Relaxed structures: Y2Mn3CoSi4

In Y2Mn3CoSi4, every Si atom was replaced by Ga, Ge, Sn or Pb. Each began in the structure of Y2Mn3CoSi4, and the atoms and the lattice relaxed within its symmetry.

Y2Mn3CoSi4 (P-4m2), spin-polarized, relaxed in r2SCAN (VASP):
{"group": "P-4m2", "cell": {"a": 3.89, "c": 10.309}, "sites": [["Co", "1d", 0, 0, 0.5], ["Mn", "1a", 0, 0, 0], ["Mn", "1b", 0.5, 0.5, 0], ["Mn", "1c", 0.5, 0.5, 0.5], ["Si", "2g", 0, 0.5, 0.6281], ["Si", "2g", 0, 0.5, 0.8661], ["Y", "2g", 0, 0.5, 0.2539]]}

Y2Mn3CoGa4 (P-4m2), spin-polarized, not the ground state, relaxed in PBEsol (VASP):
{"group": "P-4m2", "cell": {"a": 3.873, "c": 10.896}, "sites": [["Co", "1d", 0, 0, 0.5], ["Ga", "2g", 0, 0.5, 0.6307], ["Ga", "2g", 0, 0.5, 0.8629], ["Mn", "1a", 0, 0, 0], ["Mn", "1b", 0.5, 0.5, 0], ["Mn", "1c", 0.5, 0.5, 0.5], ["Y", "2g", 0, 0.5, 0.2547]]}

Y2Mn3CoGe4 (P-4m2), spin-polarized, relaxed in PBEsol (VASP):
{"group": "P-4m2", "cell": {"a": 3.89, "c": 10.549}, "sites": [["Co", "1d", 0, 0, 0.5], ["Ge", "2g", 0, 0.5, 0.6266], ["Ge", "2g", 0, 0.5, 0.8679], ["Mn", "1a", 0, 0, 0], ["Mn", "1b", 0.5, 0.5, 0], ["Mn", "1c", 0.5, 0.5, 0.5], ["Y", "2g", 0, 0.5, 0.2528]]}

Y2Mn3CoSn4 (P-4m2), spin-polarized, unstable to distortion according to a learned potential, relaxed in PBEsol (VASP):
{"group": "P-4m2", "cell": {"a": 4.086, "c": 11.727}, "sites": [["Co", "1d", 0, 0, 0.5], ["Mn", "1a", 0, 0, 0], ["Mn", "1b", 0.5, 0.5, 0], ["Mn", "1c", 0.5, 0.5, 0.5], ["Sn", "2g", 0, 0.5, 0.627], ["Sn", "2g", 0, 0.5, 0.867], ["Y", "2g", 0, 0.5, 0.254]]}

Y2Mn3CoPb4 (P-4m2), spin-polarized, not the ground state, unstable to distortion according to a learned potential, relaxed in PBEsol (VASP) (doubtful: two programs disagree under PBEsol):
{"group": "P-4m2", "cell": {"a": 4.105, "c": 12.476}, "sites": [["Co", "1d", 0, 0, 0.5], ["Mn", "1a", 0, 0, 0], ["Mn", "1b", 0.5, 0.5, 0], ["Mn", "1c", 0.5, 0.5, 0.5], ["Pb", "2g", 0, 0.5, 0.6287], ["Pb", "2g", 0, 0.5, 0.8668], ["Y", "2g", 0, 0.5, 0.2523]]}

Y2Mn3CoGa4 (P-4m2), held on the lattice of Y2Mn3CoSi4, spin-polarized, relaxed in r2SCAN (VASP):
{"group": "P-4m2", "cell": {"a": 3.89, "c": 10.309}, "sites": [["Co", "1d", 0, 0, 0.5], ["Ga", "2g", 0, 0.5, 0.6295], ["Ga", "2g", 0, 0.5, 0.8607], ["Mn", "1a", 0, 0, 0], ["Mn", "1b", 0.5, 0.5, 0], ["Mn", "1c", 0.5, 0.5, 0.5], ["Y", "2g", 0, 0.5, 0.2574]]}

Y2Mn3CoGa4 (P-4m2), held on the lattice of Y2Mn3CoSi4, spin-polarized, relaxed in PBEsol (VASP):
{"group": "P-4m2", "cell": {"a": 3.86, "c": 10.013}, "sites": [["Co", "1d", 0, 0, 0.5], ["Ga", "2g", 0, 0.5, 0.6281], ["Ga", "2g", 0, 0.5, 0.8644], ["Mn", "1a", 0, 0, 0], ["Mn", "1b", 0.5, 0.5, 0], ["Mn", "1c", 0.5, 0.5, 0.5], ["Y", "2g", 0, 0.5, 0.2549]]}
